Relaxed point defects in SrAuO2 (C2/m)

Each is one defect in a periodic cell, named by the atoms that it adds and removes. Nearby atoms may have rearranged, and its site needn't be the most stable one. Unless it was free, the lattice is the bulk crystal's, which may come from another functional.

One interstitial P atom (Au12O24PSr12, charge +4, atomic moments summing to 0.9 μB), loosely relaxed in r2SCAN:
49
Lattice="3.5463 4.9273 7.2498 -3.5463 4.9273 -7.2498 -7.0854 0 7.2407" pbc="T T T"
Au -3.497 4.899 -5.596
Sr -1.837 7.204 -3.646
O -5.398 4.683 -2.467
Au -3.585 4.948 -1.594
Au -7.131 4.877 -1.471
O -1.832 5.064 -0.614
O -8.895 4.95 -0.547
Sr -1.72 2.623 0.009
Sr -1.74 7.44 0.1
Sr -5.258 7.159 0.206
O -5.086 4.794 0.883
O 0.03 1.985 1.698
Au -6.931 4.895 1.708
O -3.5 2.771 1.871
O -0.047 7.83 1.89
O -3.504 6.771 2.011
Au -3.499 4.762 2.053
Au 0.08 4.833 2.183
O -8.767 5.002 2.533
Sr -1.863 1.568 3.235
O -1.696 4.637 3.392
Sr -5.298 2.285 3.595
Sr -8.657 2.857 3.567
Sr -5.433 7.493 3.641
Sr -1.767 7.42 3.7
O -5.634 4.955 4.36
P -1.712 3.982 4.842
O -3.047 3.136 4.938
O -0.556 3.036 5.043
Au 0.799 5.63 5.078
Au -3.925 5.146 5.343
O -6.964 1.945 5.38
Au -7.263 5 5.514
O -3.793 7.114 5.5
O -0.165 7.192 5.647
O -7.036 7.768 5.577
O -1.899 5.005 5.985
Sr -5.368 2.504 7.27
Sr -5.392 7.344 7.394
Sr -1.82 7.303 7.36
O 1.771 4.978 7.963
O -5.456 4.907 8.154
Au -0.066 4.781 8.786
O -3.579 2.867 8.965
Au -3.606 4.879 9.005
O -3.568 6.887 9.124
O -1.764 4.854 9.835
O -4.9 4.571 11.501
Au -3.374 4.849 12.72

One interstitial P atom (Au12O24PSr12, charge -3), loosely relaxed in r2SCAN:
49
Lattice="3.5463 4.9273 7.2498 -3.5463 4.9273 -7.2498 -7.0854 0 7.2407" pbc="T T T"
Au -3.474 4.917 -5.435
O -6.476 5.064 -3.353
O -3.543 2.909 -1.831
O -3.514 6.968 -1.806
Au -3.55 4.935 -1.744
Au -7.493 4.913 -1.642
O -1.011 4.794 -0.734
Sr -1.726 2.34 -0.174
Sr -5.341 2.568 -0.065
Sr -1.679 7.273 -0.097
Sr -5.347 7.105 -0.009
O -8.509 4.872 0.067
O -5.403 4.829 1.069
Au -0.537 4.791 1.385
Au -3.235 4.838 1.605
O -3.354 2.803 1.692
O -3.36 6.881 1.7
O 0.054 2.003 1.752
O 0.083 7.817 1.841
Au -7.105 4.914 2.143
O -8.948 4.999 3.05
Sr -5.196 2.296 3.511
Sr -5.218 7.329 3.533
Sr -1.776 2.136 3.572
Sr -8.778 2.582 3.62
P -0.383 4.715 3.642
Sr -1.781 7.95 3.559
O -4.922 4.851 4.026
O 1.086 5.166 4.039
O -1.482 5.727 3.992
Au -6.564 4.829 5.231
O -7.018 1.929 5.306
O -7.055 7.704 5.312
O -3.426 2.871 5.362
Au -3.49 4.89 5.439
O -3.581 6.934 5.462
Au -0.08 4.736 6.109
O -2.082 4.857 6.867
Sr -5.307 2.443 7.166
Sr -5.318 7.327 7.223
O 1.921 4.838 7.937
O -5.474 4.86 8.117
Au 0.024 4.856 8.795
O -3.583 2.845 8.985
Au -3.627 4.867 9.003
O -3.554 6.889 9.013
O -1.765 4.828 9.806
Sr -5.284 2.49 10.832
Au -3.459 4.814 12.549

One interstitial F atom (Au12FO24Sr12, charge -1), loosely relaxed in r2SCAN:
49
Lattice="3.5463 4.9273 7.2498 -3.5463 4.9273 -7.2498 -7.0854 0 7.2407" pbc="T T T"
Au -3.557 4.888 -5.331
O -5.357 4.811 -2.762
O -3.561 2.809 -1.853
Au -3.559 4.825 -1.807
Au -7.091 4.854 -1.738
O -3.601 6.824 -1.733
O -1.741 4.816 -0.929
O -8.814 4.86 -0.702
Sr -1.768 2.388 -0.006
Sr -5.419 7.284 -0.029
Sr -1.818 7.269 0.11
O -5.521 4.79 0.963
Au 0.097 4.979 1.342
O -3.464 2.999 1.745
Au -3.627 5.014 1.668
O -0.024 1.961 1.798
O -3.829 7.008 1.798
Au -7.221 4.91 2.028
O -1.719 5.523 1.996
O 0.046 7.807 1.957
O -8.957 4.984 3.029
Sr -1.848 2.242 3.589
Sr -5.313 2.509 3.605
Sr -1.808 7.322 3.634
Sr 1.597 2.674 3.729
F -0.387 3.987 3.659
Sr 1.788 7.346 3.697
Sr -5.413 7.396 3.692
O -5.254 4.938 4.347
O 1.717 5.052 4.839
Au -7.052 4.9 5.318
O -3.582 2.88 5.406
Au -3.543 4.892 5.445
O -6.982 2.017 5.493
O -3.547 6.904 5.476
O -7.162 7.851 5.581
Au -0.046 4.958 5.904
O -1.922 4.862 6.693
Sr -5.298 2.369 7.319
Sr -5.319 7.367 7.301
Sr -1.77 7.368 7.267
O -5.109 4.846 7.868
O 1.759 4.835 8.18
O -3.569 2.884 9.142
Au -3.505 4.893 9.104
O -3.518 6.907 9.069
Au -0.022 4.896 9.177
O -1.783 4.937 10.208
Au -3.526 4.936 12.854

One interstitial F atom (Au12FO24Sr12, charge +1), loosely relaxed in r2SCAN:
49
Lattice="3.5463 4.9273 7.2498 -3.5463 4.9273 -7.2498 -7.0854 0 7.2407" pbc="T T T"
Au -3.625 4.382 -5.444
O -5.351 4.983 -2.824
Au -3.56 4.882 -1.862
O -3.523 6.891 -1.899
O -3.595 2.874 -1.801
Au -7.104 4.969 -1.8
O -1.746 4.79 -0.92
O -8.857 4.995 -0.769
Sr -1.825 7.2 -0.137
Sr -5.291 2.454 0.047
Sr -5.35 7.352 -0.02
Sr -1.798 2.436 0.058
O -5.354 4.921 0.871
O 0.058 3.355 1.829
Au -7.138 4.839 1.839
Au -3.553 4.959 1.811
Au 0.006 5.25 1.777
O -3.576 6.951 1.766
F -0.214 1.373 1.863
O -3.516 2.934 1.855
O 0.09 7.326 1.858
O -8.934 4.662 2.768
O -1.759 5.102 2.781
Sr -5.287 2.43 3.644
Sr -1.747 2.596 3.639
Sr -5.357 7.375 3.578
Sr -1.873 7.447 3.699
Sr 1.832 7.276 3.759
O -5.282 4.928 4.365
O 1.747 4.828 4.526
Au -7.074 4.888 5.306
O -3.547 2.938 5.438
Au -3.541 4.943 5.43
O -3.546 6.951 5.432
O -7.061 7.81 5.435
O -7.115 1.975 5.541
Au -0.016 4.896 5.53
O -1.8 4.928 6.49
Sr -5.339 2.583 7.239
Sr -5.211 7.48 7.181
O -5.314 5.109 8.02
O 1.699 4.548 8.073
O -3.576 2.946 9.019
Au -0.042 4.81 9.071
Au -3.558 4.97 9.06
O -3.511 6.966 9.099
O -1.799 4.93 10.068
Sr -5.319 2.445 10.807
Au -3.543 4.894 12.739

One interstitial F atom (Au12FO24Sr12, atomic moments summing to 1 μB), loosely relaxed in r2SCAN:
49
Lattice="3.5463 4.9273 7.2498 -3.5463 4.9273 -7.2498 -7.0854 0 7.2407" pbc="T T T"
Au -3.728 4.303 -5.46
Sr -1.836 7.3 -3.715
O -5.382 4.955 -2.732
O -3.58 2.874 -1.768
Au -3.573 4.881 -1.797
O -3.541 6.892 -1.817
Au -7.125 4.957 -1.716
O -1.773 4.796 -0.837
O -8.907 4.98 -0.735
Sr -1.798 7.248 -0.112
Sr -5.269 2.448 0.046
Sr -5.318 7.383 0.004
Sr -1.751 2.343 0.124
O -5.286 4.926 0.843
O 0.091 3.257 1.72
Au 0.073 5.171 1.713
Au -3.506 4.96 1.81
O -3.531 6.957 1.794
O 0.179 7.223 1.816
O -3.505 2.942 1.876
Au -7.048 4.885 1.862
F -0.574 1.284 2.203
O -1.693 5.077 2.741
O -8.816 4.829 2.805
Sr -5.292 2.446 3.637
Sr -5.365 7.365 3.591
Sr -8.793 2.485 3.731
Sr -1.757 2.66 3.709
Sr -1.826 7.416 3.7
O -5.316 4.933 4.427
O 1.804 4.872 4.376
Au -7.095 4.894 5.403
Au 0.034 4.92 5.364
Au -3.537 4.951 5.418
O -3.532 6.958 5.417
O -7.076 7.816 5.407
O -7.098 1.982 5.499
O -3.554 2.945 5.452
O -1.74 4.934 6.371
Sr -5.307 2.537 7.22
Sr -5.208 7.488 7.194
O 1.483 4.687 7.832
O -5.254 5.068 7.949
O -3.568 2.944 9.028
Au -0.158 4.849 8.971
Au -3.55 4.963 9.064
O -3.504 6.963 9.087
O -1.824 4.924 10.126
Au -3.552 4.901 12.696

One interstitial Ni atom (Au12NiO24Sr12, charge +2), loosely relaxed in r2SCAN:
49
Lattice="3.5463 4.9273 7.2498 -3.5463 4.9273 -7.2498 -7.0854 0 7.2407" pbc="T T T"
Au -3.507 4.894 -5.528
Sr -1.781 7.381 -3.636
O -5.43 4.76 -2.713
O -3.651 6.88 -1.889
O -3.581 2.831 -1.801
Au -3.639 4.857 -1.773
Au -7.131 4.938 -1.645
O -1.93 4.929 -0.701
O -8.86 4.988 -0.639
Sr -1.721 2.537 -0.041
Sr -5.297 7.184 0.028
Sr -1.789 7.338 0.028
O -5.235 4.789 0.858
O 0.073 1.977 1.691
O -3.515 2.806 1.77
Au -7.036 4.892 1.802
O -0.04 7.816 1.818
Au -3.522 4.801 1.912
O -3.548 6.817 1.869
Au 0.015 4.854 1.986
O -8.837 4.932 2.735
O -1.743 4.748 3.035
Sr -1.78 1.946 3.364
Sr -5.331 2.485 3.529
Sr -8.853 2.521 3.592
Sr -1.808 7.416 3.581
Sr -5.4 7.55 3.563
O 2.008 5.004 4.307
O -5.763 5.077 4.255
Ni -1.665 4.406 4.902
O -3.136 3.237 5.074
Au -3.899 5.12 5.195
O -6.953 2.08 5.39
Au -7.362 4.996 5.424
O -3.74 7.106 5.378
O -7.092 7.909 5.463
Au 0.532 4.935 5.645
O -1.232 4.672 6.628
Sr -5.311 2.535 7.248
Sr -1.768 7.277 7.234
Sr -5.374 7.403 7.269
O 1.768 4.916 8.008
O -5.4 4.957 8.096
O -3.562 2.939 8.981
Au -0.02 4.868 8.992
Au -3.566 4.953 8.989
O -3.556 6.961 9.025
O -1.781 4.988 9.971
Au -3.419 4.99 12.681

One interstitial Ni atom (Au12NiO24Sr12, charge +4), loosely relaxed in r2SCAN:
49
Lattice="3.5463 4.9273 7.2498 -3.5463 4.9273 -7.2498 -7.0854 0 7.2407" pbc="T T T"
Au -3.592 4.746 -5.692
Ni -3.741 5.75 -3.61
O -5.172 4.803 -2.714
O -3.487 6.748 -2.096
Au -6.989 4.991 -1.866
O -3.495 2.76 -1.653
Au -3.454 4.723 -1.533
O -8.738 4.984 -0.903
O -1.68 4.786 -0.623
Sr -1.766 7.291 -0.093
Sr -1.769 2.347 0.102
O -5.461 4.969 0.894
Au 0.045 4.943 1.682
Au -3.621 4.997 1.733
O -3.56 6.998 1.699
O -0.016 7.713 1.655
O -3.577 2.994 1.855
Au -7.205 4.966 1.869
O -0.14 1.84 2.11
O -1.765 5.082 2.563
O -9.009 4.843 2.739
Sr -5.365 2.512 3.637
Sr -1.784 7.313 3.592
Sr -5.26 7.447 3.593
Sr -1.949 2.994 3.7
O -5.37 5.024 4.471
O 1.784 5.002 4.606
Au -3.596 4.993 5.445
O -3.487 6.99 5.4
O -7.036 7.894 5.391
O -7.082 2.038 5.516
O -3.639 2.981 5.478
Au -7.088 4.89 5.492
Au -0.005 4.938 5.536
O -1.811 4.919 6.418
Sr -5.286 2.496 7.23
Sr -1.804 2.498 7.246
Sr -5.259 7.341 7.153
Sr -1.806 7.341 7.33
O 1.713 4.782 7.891
O -5.239 4.904 8.047
O -3.452 2.962 9.018
Au 0.025 4.912 9.006
Au -3.478 4.971 9.049
O -3.579 6.97 9.076
O -1.703 5.024 10.024
Sr -5.138 2.815 10.802
Sr -5.286 7.312 10.888
Au -3.473 4.97 12.72

One interstitial Ni atom (Au12NiO24Sr12), loosely relaxed in r2SCAN:
49
Lattice="3.5463 4.9273 7.2498 -3.5463 4.9273 -7.2498 -7.0854 0 7.2407" pbc="T T T"
Au -3.543 4.901 -5.463
O -5.4 4.913 -2.731
O -3.599 2.882 -1.82
O -3.592 6.928 -1.816
Au -3.63 4.905 -1.748
Au -7.109 4.901 -1.634
O -8.857 4.893 -0.609
O -1.975 4.897 -0.587
Sr -1.773 2.457 0.018
Sr -1.768 7.34 0.015
O -5.237 4.908 0.749
Au -7.036 4.904 1.695
O -0.01 1.987 1.796
O -3.552 2.897 1.791
O -3.553 6.918 1.785
O -0.005 7.816 1.798
Au -3.552 4.908 1.862
Au 0.035 4.904 1.913
O -8.814 4.903 2.695
O -1.739 4.919 2.943
Sr -1.853 2.257 3.571
Sr -8.858 2.507 3.59
Sr -5.391 2.5 3.555
Sr -8.857 7.298 3.587
Sr -5.392 7.302 3.557
Sr -1.858 7.57 3.566
O -5.821 4.904 4.345
Ni -1.524 4.912 4.811
Au -3.792 4.902 5.217
O -3.651 2.88 5.319
O -3.646 6.923 5.314
O -7.021 1.986 5.422
O -7.024 7.817 5.421
Au -7.417 4.901 5.502
Au 0.737 4.905 5.518
O -1.026 4.912 6.541
Sr -5.32 2.473 7.207
Sr -1.784 2.53 7.189
Sr -5.321 7.321 7.207
Sr -1.788 7.288 7.19
O -5.363 4.896 8.039
O 1.724 4.895 8.123
O -3.569 2.891 9.002
Au -3.556 4.9 8.991
O -3.569 6.91 9
Au -0.04 4.903 9.147
O -1.829 4.903 10.078
O -4.913 4.902 11.374
Au -3.359 4.901 12.645

One interstitial Ni atom (Au12NiO24Sr12, charge -2), loosely relaxed in r2SCAN:
49
Lattice="3.5463 4.9273 7.2498 -3.5463 4.9273 -7.2498 -7.0854 0 7.2407" pbc="T T T"
Au -3.605 4.869 -5.411
O -5.113 4.909 -3.1
Au -6.941 4.876 -2.228
O -3.547 2.892 -1.839
Au -3.52 4.911 -1.833
O -3.527 6.944 -1.818
O -8.674 4.798 -1.162
O -1.77 4.886 -0.763
Sr -1.787 2.395 -0.018
Sr -5.364 2.601 0.018
Sr -5.345 7.192 0.035
Sr -1.809 7.321 0.054
O -6.04 4.898 0.207
Au 0.361 4.846 1.372
Au -7.435 4.877 1.599
O -0.014 1.963 1.814
O -3.542 2.853 1.773
Au -3.614 4.89 1.811
O -3.577 6.929 1.845
O -0.018 7.774 1.837
O -1.051 4.847 2.826
O -8.965 4.879 2.925
Sr -5.268 2.455 3.583
Sr -1.741 2.552 3.588
Sr -8.819 7.238 3.633
Sr -1.739 7.202 3.61
Sr -5.29 7.395 3.645
Sr -8.787 2.527 3.665
Ni 0.434 4.902 3.844
O -5.377 4.914 4.328
O 1.566 5.31 5.181
O -3.565 2.853 5.414
Au -7.088 4.913 5.439
Au -3.627 4.876 5.425
O -6.957 2.048 5.458
O -3.573 6.898 5.453
O -7.184 7.845 5.461
Au -0.275 4.929 6.174
O -2.167 4.844 6.821
Sr -5.235 2.286 7.214
Sr -5.311 7.428 7.213
O -4.986 4.863 7.617
O 1.716 4.869 8.113
O -3.516 2.861 9.106
Au -3.515 4.892 9.053
O -3.541 6.922 9.074
Au -0.067 4.89 9.172
O -1.856 4.913 10.209
Au -3.524 4.948 12.735

One interstitial Ni atom (Au12NiO24Sr12, charge -4), loosely relaxed in r2SCAN:
49
Lattice="3.5463 4.9273 7.2498 -3.5463 4.9273 -7.2498 -7.0854 0 7.2407" pbc="T T T"
Au -3.368 4.872 -5.598
Sr -1.801 2.514 -3.664
Sr -1.799 7.276 -3.664
O -5.167 4.87 -3.082
Au -7.011 4.867 -2.137
O -3.588 6.933 -1.869
O -3.559 2.879 -1.839
Au -3.595 4.906 -1.811
O -8.715 4.869 -0.991
O -2.072 4.943 -0.458
Sr -5.349 7.33 -0.08
Sr -1.743 2.507 0.092
Sr -1.771 7.389 0.071
O -5.994 4.932 0.164
O 0.083 2.009 1.712
O 0.051 7.74 1.712
O -3.62 2.896 1.753
Au -7.163 4.906 1.801
Au -3.683 4.938 1.829
O -3.602 6.982 1.754
Au 0.351 4.87 1.865
O -1.23 4.853 3.103
O -8.334 4.888 3.448
Sr -1.831 2.329 3.458
Sr -5.425 2.662 3.543
Sr -5.399 7.196 3.546
Sr -1.808 7.399 3.483
O 1.932 4.909 4.33
O -5.746 4.931 4.679
Ni -1.336 4.874 4.937
Au -3.644 4.885 5.164
O -3.601 2.851 5.271
O -3.584 6.916 5.291
O -7.047 2.009 5.38
O -7.059 7.803 5.363
Au -7.385 4.933 5.802
Au 0.724 4.948 5.989
O -1.305 4.919 6.742
Sr -5.302 7.381 7.145
Sr -5.273 2.338 7.153
Sr -1.805 7.436 7.178
O -5.183 4.874 7.766
O 1.28 4.979 8.165
O -3.565 2.887 8.986
Au -3.58 4.898 8.993
O -3.585 6.913 8.98
Au -0.356 4.94 9.309
O -2.092 4.914 10.348
Au -3.424 4.903 12.596

One interstitial Ni atom (Au12NiO24Sr12, charge -3, atomic moments summing to 2.8 μB), loosely relaxed in r2SCAN:
49
Lattice="3.5463 4.9273 7.2498 -3.5463 4.9273 -7.2498 -7.0854 0 7.2407" pbc="T T T"
Au -3.536 4.952 -6.006
Ni -3.55 4.95 -3.625
O -5.372 4.959 -3.607
Au -6.866 4.951 -2.204
O -3.583 2.915 -1.656
O -3.58 6.975 -1.651
Au -3.551 4.945 -1.245
O -8.442 4.956 -0.931
O -1.155 4.949 -0.106
Sr -5.34 2.509 0.02
Sr -1.773 2.483 -0.001
Sr -5.344 7.384 0.018
Sr -1.773 7.414 -0.001
O -5.745 4.942 0.918
O 0.037 7.849 1.647
O 0.04 2.055 1.653
O -3.585 2.901 1.84
Au -3.672 4.951 1.812
O -3.593 6.999 1.841
Au 0.042 4.955 2.068
Au -7.32 4.946 2.192
O -1.836 4.956 2.905
Sr -5.316 2.488 3.616
Sr -1.781 2.593 3.589
O -8.812 4.94 3.597
Sr -1.784 7.314 3.589
Sr -5.316 7.412 3.617
Sr 1.783 2.583 3.654
Sr 1.781 7.307 3.658
O 1.843 4.943 4.342
O -5.312 4.95 4.362
Au -0.038 4.944 5.176
O -7.044 2.068 5.396
O -3.54 2.929 5.403
Au -3.539 4.948 5.361
O -3.537 6.968 5.405
O -7.038 7.827 5.395
Au -6.8 4.948 5.76
O -1.77 4.944 6.298
Sr -5.291 2.464 7.216
Sr -5.286 7.439 7.218
O 1.154 4.948 7.356
O -5.313 4.954 8.184
Au -0.288 4.95 8.728
O -3.547 2.931 9.081
Au -3.546 4.951 9.124
O -3.545 6.97 9.082
O -1.775 4.952 10.128
Au -3.412 4.947 12.673

One interstitial Ni atom (Au12NiO24Sr12, charge -1, atomic moments summing to 1 μB), loosely relaxed in r2SCAN:
49
Lattice="3.5463 4.9273 7.2498 -3.5463 4.9273 -7.2498 -7.0854 0 7.2407" pbc="T T T"
Au -3.556 4.905 -5.45
O -5.371 4.912 -2.745
O -3.586 2.881 -1.813
O -3.578 6.927 -1.812
Au -7.092 4.903 -1.65
Au -3.606 4.904 -1.745
O -8.852 4.897 -0.621
O -1.919 4.899 -0.611
Sr -1.773 2.444 0.014
Sr -1.77 7.358 0.015
O -5.201 4.903 0.643
Au -7.018 4.907 1.57
O -0.024 1.993 1.823
O -3.543 2.89 1.781
Au -3.549 4.907 1.826
O -3.55 6.924 1.778
O -0.023 7.818 1.823
Au 0.02 4.907 1.894
O -8.792 4.907 2.614
O -1.751 4.924 2.92
Sr -1.866 2.277 3.597
Sr -8.847 2.518 3.595
Sr -5.37 2.539 3.589
Sr -8.847 7.289 3.596
Sr -5.374 7.256 3.589
Sr -1.87 7.544 3.596
O -5.979 4.896 4.022
Ni -1.544 4.907 4.786
Au -7.444 4.898 5.343
O -7.014 1.99 5.443
O -3.66 2.863 5.404
Au -3.848 4.902 5.409
O -3.657 6.941 5.403
O -7.019 7.812 5.443
Au 0.752 4.902 5.49
O -0.958 4.903 6.564
Sr -5.312 2.448 7.242
Sr -1.778 2.573 7.192
Sr -1.778 7.235 7.195
Sr -5.312 7.352 7.242
O -5.366 4.899 8.042
O 1.692 4.902 8.189
O -3.564 2.888 9.036
Au -3.559 4.9 9.021
O -3.562 6.914 9.037
Au -0.064 4.901 9.22
O -1.857 4.898 10.141
O -4.894 4.905 11.348
Au -3.356 4.902 12.647

One interstitial Ni atom (Au12NiO24Sr12, charge +1, atomic moments summing to 1 μB), loosely relaxed in r2SCAN:
49
Lattice="3.5463 4.9273 7.2498 -3.5463 4.9273 -7.2498 -7.0854 0 7.2407" pbc="T T T"
Au -3.538 4.904 -5.472
O -5.433 4.902 -2.661
O -3.616 2.874 -1.813
O -3.616 6.929 -1.819
Au -3.637 4.901 -1.73
Au -7.136 4.899 -1.562
O -8.883 4.897 -0.559
O -1.952 4.903 -0.617
Sr -1.762 2.462 0.003
Sr -1.762 7.348 -0.002
O -5.232 4.904 0.791
Au -7.034 4.904 1.741
O -0.007 1.991 1.79
O -3.54 2.897 1.8
O -3.538 6.911 1.797
O -0.008 7.817 1.793
Au -3.549 4.904 1.874
Au 0.033 4.904 1.927
O -8.821 4.906 2.715
O -1.741 4.905 2.972
Sr -1.863 2.144 3.532
Sr -1.86 7.659 3.533
Sr -8.857 2.513 3.585
Sr -5.385 2.463 3.552
Sr -8.858 7.3 3.583
Sr -5.386 7.348 3.553
O -5.772 4.908 4.351
Ni -1.529 4.899 4.763
Au -3.821 4.901 5.225
O -3.622 2.889 5.301
O -3.625 6.913 5.299
O -7.013 1.992 5.42
O -7.019 7.821 5.42
Au -7.376 4.905 5.509
Au 0.746 4.91 5.489
O -1.075 4.904 6.463
Sr -5.322 2.478 7.211
Sr -1.793 2.471 7.218
Sr -5.326 7.321 7.211
Sr -1.794 7.334 7.221
O -5.381 4.899 8.05
O 1.731 4.902 8.098
O -3.572 2.892 8.997
Au -3.563 4.903 8.981
O -3.574 6.913 8.996
Au -0.046 4.901 9.089
O -1.821 4.905 10.034
O -4.89 4.91 11.372
Au -3.354 4.906 12.656

One interstitial Co atom (Au12CoO24Sr12, charge +3, atomic moments summing to 3.9 μB), loosely relaxed in r2SCAN:
49
Lattice="3.5463 4.9273 7.2498 -3.5463 4.9273 -7.2498 -7.0854 0 7.2407" pbc="T T T"
Au -3.464 4.94 -5.37
O -5.31 4.964 -2.869
O -3.273 7.028 -2.22
Au -7.101 4.96 -1.885
Au -3.525 4.992 -1.894
O -3.58 3 -1.789
O -8.916 4.981 -0.951
O -1.856 5.05 -0.685
Sr -1.822 7.619 -0.08
Sr -1.86 2.591 -0.021
O -5.163 5.014 0.497
Au -6.955 4.796 1.35
Au -3.559 5.002 1.74
O -3.506 7.016 1.711
O -0.148 7.908 1.714
O -3.663 2.998 1.796
Au -0.116 4.937 1.82
O 0.379 2.063 2.281
O -8.651 4.449 2.413
O -1.854 4.934 2.852
Sr -2.153 2.392 3.598
Sr -8.052 6.43 3.619
Sr 1.658 7.185 3.573
Sr -1.81 7.424 3.607
Sr -5.122 7.609 3.649
Sr -5.506 2.579 3.657
Co 0.574 3.307 3.659
O 1.577 4.688 4.51
O -5.444 5.008 4.594
O -7.282 1.951 5.415
O -7 7.804 5.378
O -3.654 2.96 5.501
Au -3.632 4.976 5.493
O -3.538 6.977 5.453
Au -0.168 4.964 5.558
Au -7.073 4.861 5.791
O -1.883 4.971 6.528
Sr -5.333 2.458 7.285
Sr -1.828 2.546 7.299
Sr -5.326 7.416 7.252
Sr -1.819 7.38 7.277
O -5.395 4.9 8.142
O 1.809 5.236 8.298
O -3.483 2.863 9.103
Au -3.586 4.895 9.104
Au -0.012 5.032 9.139
O -3.636 6.89 9.106
O -1.804 5.022 10.058
Au -3.6 4.87 12.626

One interstitial Co atom (Au12CoO24Sr12, charge +1, atomic moments summing to 2 μB), loosely relaxed in r2SCAN:
49
Lattice="3.5463 4.9273 7.2498 -3.5463 4.9273 -7.2498 -7.0854 0 7.2407" pbc="T T T"
Au -3.514 4.9 -5.5
O -5.436 4.785 -2.678
O -3.648 6.893 -1.859
O -3.58 2.841 -1.798
Au -3.64 4.868 -1.745
Au -7.145 4.949 -1.6
O -1.946 4.929 -0.642
O -8.886 4.99 -0.592
Sr -1.742 2.493 -0.032
Sr -5.314 7.279 0.011
Sr -1.787 7.376 0.01
O -5.205 4.834 0.755
O 0.07 1.989 1.711
Au -7.014 4.894 1.69
O -3.524 2.829 1.76
O -3.541 6.847 1.845
O -0.043 7.82 1.827
Au -3.534 4.831 1.888
Au 0.004 4.883 2.001
O -8.797 4.91 2.675
O -1.769 4.762 3.041
Sr -1.816 1.963 3.4
Sr -8.833 2.531 3.592
Sr -5.318 2.508 3.551
Sr -8.853 7.323 3.596
Sr -5.405 7.437 3.574
Sr -1.834 7.466 3.597
O -5.834 4.974 4.229
Co -1.683 4.471 4.884
O -3.244 3.154 5.114
Au -3.908 5.103 5.259
O -6.964 2.053 5.391
Au -7.402 4.956 5.435
O -3.724 7.107 5.396
Au 0.645 4.925 5.495
O -7.058 7.88 5.465
O -1.108 4.826 6.555
Sr -5.308 2.556 7.217
Sr -1.783 7.26 7.214
Sr -5.354 7.401 7.276
O 1.743 4.928 8.097
O -5.41 4.957 8.109
O -3.577 2.923 8.991
Au -3.567 4.937 9.003
O -3.547 6.945 9.041
Au -0.04 4.857 9.081
O -1.813 4.937 10.033
O -4.955 4.953 11.411
Au -3.385 4.965 12.662

One interstitial Co atom (Au12CoO24Sr12, charge -1, atomic moments summing to 2 μB), loosely relaxed in r2SCAN:
49
Lattice="3.5463 4.9273 7.2498 -3.5463 4.9273 -7.2498 -7.0854 0 7.2407" pbc="T T T"
Au -3.573 4.905 -5.452
O -5.367 4.914 -2.754
O -3.597 2.877 -1.819
O -3.585 6.931 -1.816
Au -7.104 4.904 -1.68
Au -3.612 4.904 -1.741
O -8.85 4.899 -0.631
O -1.927 4.897 -0.611
Sr -1.779 2.468 0.028
Sr -1.776 7.327 0.03
O -5.376 4.906 0.569
Au -7.119 4.905 1.59
O -0.028 1.994 1.813
O -3.551 2.858 1.772
Au -3.581 4.904 1.823
O -3.551 6.95 1.774
O -0.026 7.817 1.815
Au 0.109 4.907 1.926
O -8.851 4.906 2.691
O -1.59 4.909 3.058
Sr -1.89 2.233 3.561
Sr -8.849 2.513 3.598
Sr -5.368 2.551 3.566
Sr -5.37 7.247 3.566
Sr -8.847 7.293 3.598
Sr -1.892 7.592 3.56
O -5.951 4.899 4.078
Co -1.498 4.912 4.837
O -7.01 1.991 5.434
O -3.639 2.863 5.384
Au -7.438 4.898 5.369
Au -3.836 4.904 5.375
O -3.636 6.945 5.384
O -7.014 7.812 5.433
Au 0.806 4.899 5.542
O -0.955 4.899 6.582
Sr -5.308 2.453 7.22
Sr -1.784 2.501 7.221
Sr -1.786 7.311 7.223
Sr -5.309 7.35 7.22
O -5.335 4.902 8
O 1.689 4.901 8.16
O -3.564 2.891 9.028
Au -3.544 4.901 9.004
O -3.563 6.913 9.029
Au -0.068 4.902 9.203
O -1.856 4.898 10.137
O -4.89 4.907 11.348
Au -3.345 4.902 12.638

One interstitial Co atom (Au12CoO24Sr12, charge -3, atomic moments summing to 3.9 μB), loosely relaxed in r2SCAN:
49
Lattice="3.5463 4.9273 7.2498 -3.5463 4.9273 -7.2498 -7.0854 0 7.2407" pbc="T T T"
Au -3.383 4.834 -5.617
O -4.951 4.98 -3.043
Au -6.831 4.888 -2.225
Au -3.345 4.909 -1.763
O -8.604 4.725 -1.197
O -1.684 4.909 -0.543
Sr -1.778 2.335 -0.227
Sr -5.41 2.605 -0.151
Sr -5.354 7.261 -0.169
O -5.961 4.962 -0.144
Sr -1.804 7.415 -0.068
Au -7.06 4.837 1.529
O 0.095 1.954 1.647
O -3.571 2.886 1.636
Au -3.612 4.927 1.689
O -3.615 6.973 1.681
O -0.022 7.717 1.673
Au 0.376 4.804 1.887
Sr -1.788 2.436 3.349
O -8.021 4.68 3.263
O -1.044 4.913 3.318
Sr -5.445 2.675 3.46
Sr -8.808 6.934 3.499
Sr -1.766 7.319 3.517
Sr -5.35 7.361 3.554
Sr 1.677 7.435 3.557
O -5.444 4.997 4.326
Co 0.2 4.583 4.664
O 1.779 5.412 5.017
O -0.02 2.848 5.177
O -3.609 2.877 5.226
Au -3.684 4.906 5.303
O -0.193 7.162 5.348
O -7.204 7.883 5.31
O -6.858 2.064 5.394
O -3.645 6.924 5.351
Au -7.058 4.968 5.599
O -2.293 4.847 6.698
Sr -5.204 2.241 7.148
Au -0.338 4.958 7.063
Sr -5.361 7.34 7.152
O -5.199 4.767 7.783
O 1.33 4.957 8.193
O -3.53 2.825 9.033
O -3.673 6.861 8.997
Au -3.627 4.852 9.063
Au -0.22 4.956 9.64
O -2.127 4.97 10.409
Au -3.427 4.968 12.67
